Relaxed structures: Fm-3m Cs2TeBr6(111) on R-3 MgPSe3(0001)

3 cells of Cs2TeBr6(111) on 4 of MgPSe3(0001), with [1-21] along [1-210]; the film is strained by −4.0% and −4.0% in the plane and +2.6% along its normal. The learned potential PET-MAD placed the film on the substrate, for up to three pairs of terminations. DFT then relaxed up to 6 Å on each side of the interface, with the rest of the substrate held and the rest of the film rigid, and the same atoms of each slab alone.

The interface (54 Br, 18 Cs, 24 Mg, 24 P, 72 Se and 9 Te atoms), relaxed in r2SCAN+rVV10:
201
Lattice="12.7836 0 0 -6.3918 11.0709 0 0 0 50.4" pbc="T T F"
Se 4.251 0.018 7.087
Se 10.643 0.018 7.087
Se 1.085 1.837 7.086
Se 7.476 1.837 7.086
Se 4.244 3.675 7.087
Se 10.636 3.675 7.087
Se 1.055 5.553 7.087
Se 7.447 5.553 7.087
Se -2.111 7.373 7.086
Se 4.281 7.373 7.086
Se 1.048 9.21 7.087
Se 7.44 9.21 7.087
P 3.195 1.844 7.689
P 9.586 1.844 7.689
P -0.001 7.38 7.689
P 6.39 7.38 7.689
Mg 6.388 0.001 8.811
Mg 12.78 0.001 8.811
Mg -0.004 3.691 8.793
Mg 6.388 3.691 8.793
Mg 3.192 5.537 8.811
Mg 9.584 5.537 8.811
Mg -3.199 9.227 8.793
Mg 3.192 9.227 8.793
P 3.195 1.847 9.903
P 9.587 1.847 9.903
P -0.001 7.382 9.903
P 6.391 7.382 9.903
Se 2.148 0.017 10.508
Se 8.54 0.017 10.508
Se 5.304 1.856 10.511
Se 11.695 1.856 10.511
Se 2.131 3.669 10.508
Se 8.523 3.669 10.508
Se -1.048 5.552 10.508
Se 5.344 5.552 10.508
Se 2.108 7.391 10.511
Se 8.499 7.391 10.511
Se -1.064 9.204 10.508
Se 5.327 9.204 10.508
Se 1.035 1.837 13.795
Se 7.427 1.837 13.795
Se -2.122 3.72 13.795
Se 4.269 3.72 13.795
Se 1.087 5.513 13.795
Se 7.479 5.513 13.795
Se -2.161 7.373 13.795
Se 4.231 7.373 13.795
Se -5.318 9.256 13.795
Se 1.073 9.256 13.795
Se -2.109 11.049 13.795
Se 4.283 11.049 13.795
P 0 0 14.399
P 6.392 0 14.399
P -3.196 5.535 14.399
P 3.196 5.535 14.399
Mg 3.196 1.845 15.482
Mg 9.588 1.845 15.482
Mg 0 3.69 15.532
Mg 6.392 3.69 15.532
Mg 0 7.381 15.482
Mg 6.392 7.381 15.482
Mg -3.196 9.226 15.532
Mg 3.196 9.226 15.532
P 0 0 16.615
P 6.392 0 16.615
P -3.196 5.535 16.615
P 3.196 5.535 16.615
Se 2.109 0.022 17.218
Se 8.501 0.022 17.218
Se 5.318 1.815 17.218
Se 11.71 1.815 17.218
Se 2.161 3.698 17.218
Se 8.553 3.698 17.218
Se -1.087 5.558 17.218
Se 5.305 5.558 17.218
Se 2.122 7.351 17.218
Se 8.514 7.351 17.218
Se -1.035 9.234 17.218
Se 5.357 9.234 17.218
Se 1.096 1.858 20.515
Se 7.478 1.854 20.505
Se -2.089 3.672 20.518
Se 4.304 3.655 20.518
Se 1.068 5.508 20.506
Se 7.468 5.505 20.517
Se -2.117 7.383 20.515
Se 4.282 7.392 20.504
Se -5.285 9.199 20.505
Se 1.109 9.199 20.505
Se -2.138 11.048 20.517
Se 4.26 11.042 20.505
P 0.024 3.678 21.114
P 6.417 3.672 21.115
P -3.178 9.209 21.114
P 3.217 9.211 21.118
Mg 9.615 1.83 22.227
Mg -3.172 5.519 22.238
Mg 3.225 5.52 22.207
Mg 0.02 7.368 22.225
Mg 6.413 7.36 22.226
Mg -6.371 11.06 22.205
Mg 0.019 11.051 22.206
Mg 3.219 1.829 22.257
P 0.022 3.673 23.333
P 6.416 3.675 23.334
P -3.17 9.209 23.333
P 3.22 9.209 23.344
Se -1.025 1.843 23.939
Se 5.38 1.838 23.947
Se 2.131 3.693 23.946
Se 8.525 3.666 23.948
Se -1.024 5.503 23.948
Se 5.356 5.497 23.941
Se -4.231 7.387 23.947
Se 2.166 7.373 23.912
Se -1.062 9.214 23.938
Se 5.337 9.217 23.911
Se -4.244 11.024 23.947
Se 2.154 11.039 23.913
Br 10.732 0.019 27.235
Br 1.044 1.798 27.234
Br -2.059 3.589 27.219
Br 4.332 3.711 27.234
Br 7.435 5.503 27.236
Br 4.341 7.281 27.219
Br -2.047 7.394 27.233
Br 1.041 9.185 27.236
Br -2.047 10.978 27.218
Cs 7.506 1.798 27.328
Cs 1.113 5.498 27.331
Cs -5.286 9.184 27.332
Te 3.244 1.799 28.792
Te -3.147 5.489 28.793
Te 3.244 9.179 28.792
Br 5.419 1.794 30.413
Br 8.554 3.603 30.414
Br 2.16 3.672 30.425
Br -0.973 5.481 30.414
Br 2.165 7.295 30.414
Br -4.228 7.364 30.425
Br 5.417 9.173 30.414
Br -4.226 10.982 30.414
Br 2.163 11.052 30.424
Cs -1.013 1.795 30.47
Cs 5.379 5.484 30.471
Cs -1.014 9.175 30.471
Cs 3.254 1.79 33.601
Br 9.611 1.785 33.623
Br 6.47 3.61 33.619
Br 0.07 3.668 33.625
Cs -3.138 5.48 33.601
Br 3.219 5.475 33.623
Br 0.078 7.3 33.619
Br 6.462 7.358 33.625
Br -3.173 9.166 33.623
Cs 3.254 9.17 33.601
Br -6.314 10.991 33.619
Br 0.07 11.048 33.625
Te -1.008 1.789 35.232
Te 5.384 5.479 35.232
Te -1.008 9.169 35.232
Br 1.159 1.794 36.838
Br 4.305 3.602 36.842
Br -2.093 3.661 36.842
Br 7.551 5.485 36.838
Br -2.087 7.292 36.842
Br 4.298 7.351 36.842
Br 1.159 9.175 36.838
Br -2.094 11.042 36.842
Br 4.305 10.983 36.842
Cs 7.513 1.788 36.862
Cs 1.121 5.478 36.862
Cs -5.271 9.169 36.862
Cs -1.009 1.788 40.001
Cs 5.383 5.478 40.001
Cs -1.009 9.168 40.001
Br 5.345 1.787 40.086
Br 2.205 3.606 40.078
Br 8.594 3.665 40.083
Br -1.047 5.477 40.086
Br -4.187 7.296 40.078
Br 2.203 7.355 40.083
Br 5.345 9.168 40.086
Br -4.189 11.045 40.083
Br 2.205 10.986 40.078
Te 7.516 1.788 41.709
Te 1.124 5.478 41.709
Te -5.268 9.169 41.709
Cs 3.255 1.785 43.19
Cs -3.137 5.475 43.19
Cs 3.255 9.165 43.19
Br 9.707 1.784 43.278
Br 0.031 3.578 43.282
Br 6.424 3.679 43.288
Br 3.315 5.475 43.278
Br 6.423 7.268 43.282
Br 0.032 7.37 43.288
Br -3.077 9.165 43.278
Br 0.031 10.959 43.282
Br -6.36 11.06 43.288

The strained slab of Fm-3m Cs2TeBr6(111) alone (54 Br, 18 Cs and 9 Te atoms), relaxed in r2SCAN+rVV10:
81
Lattice="12.7836 0 0 -6.3918 11.0709 0 0 0 30.24" pbc="T T F"
Br 1.072 1.78 7.083
Br -2.032 3.574 7.082
Br 4.36 3.678 7.085
Br 7.464 5.47 7.087
Br 4.359 7.263 7.082
Br -2.032 7.369 7.092
Br 1.072 9.161 7.087
Br -2.033 10.954 7.076
Br 4.361 11.059 7.09
Cs 7.526 1.779 7.205
Cs 1.133 5.47 7.208
Cs -5.259 9.158 7.206
Te 3.265 1.777 8.647
Te -3.128 5.467 8.653
Te 3.264 9.158 8.652
Br 5.433 1.773 10.283
Br 8.573 3.587 10.285
Br 2.182 3.651 10.289
Br -0.96 5.464 10.288
Br -4.212 7.341 10.292
Br 2.181 7.278 10.285
Br 5.432 9.154 10.288
Br -4.21 10.968 10.281
Br 2.182 11.032 10.292
Cs -0.995 1.776 10.356
Cs 5.393 5.465 10.357
Cs -0.997 9.156 10.357
Cs 3.267 1.779 13.493
Br 9.624 1.774 13.515
Br 6.484 3.599 13.511
Br 0.083 3.657 13.517
Cs -3.125 5.469 13.493
Br 3.232 5.465 13.515
Br 0.092 7.29 13.511
Br 6.475 7.347 13.517
Br -3.159 9.155 13.515
Cs 3.267 9.159 13.493
Br -6.3 10.98 13.511
Br 0.083 11.038 13.517
Te -0.995 1.778 15.124
Te 5.397 5.468 15.124
Te -0.995 9.159 15.124
Br 1.173 1.784 16.73
Br 4.319 3.591 16.734
Br -2.08 3.65 16.734
Br 7.564 5.474 16.73
Br -2.073 7.282 16.734
Br 4.312 7.341 16.734
Br 1.173 9.164 16.73
Br -2.08 11.031 16.734
Br 4.319 10.972 16.734
Cs 7.527 1.777 16.755
Cs 1.135 5.468 16.755
Cs -5.257 9.158 16.755
Cs -0.995 1.777 19.893
Cs 5.397 5.467 19.893
Cs -0.995 9.158 19.893
Br 5.358 1.776 19.978
Br 2.219 3.595 19.971
Br 8.608 3.654 19.975
Br -1.033 5.466 19.978
Br -4.173 7.285 19.971
Br 2.216 7.344 19.975
Br 5.358 9.157 19.978
Br -4.176 11.035 19.975
Br 2.219 10.976 19.971
Te 7.529 1.777 21.602
Te 1.138 5.468 21.602
Te -5.254 9.158 21.602
Cs 3.269 1.774 23.082
Cs -3.123 5.464 23.082
Cs 3.269 9.154 23.082
Br 9.72 1.773 23.17
Br 0.044 3.567 23.174
Br 6.437 3.669 23.18
Br 3.328 5.464 23.17
Br 6.436 7.258 23.174
Br 0.046 7.359 23.18
Br -3.063 9.154 23.17
Br 0.044 10.948 23.174
Br -6.346 11.049 23.18
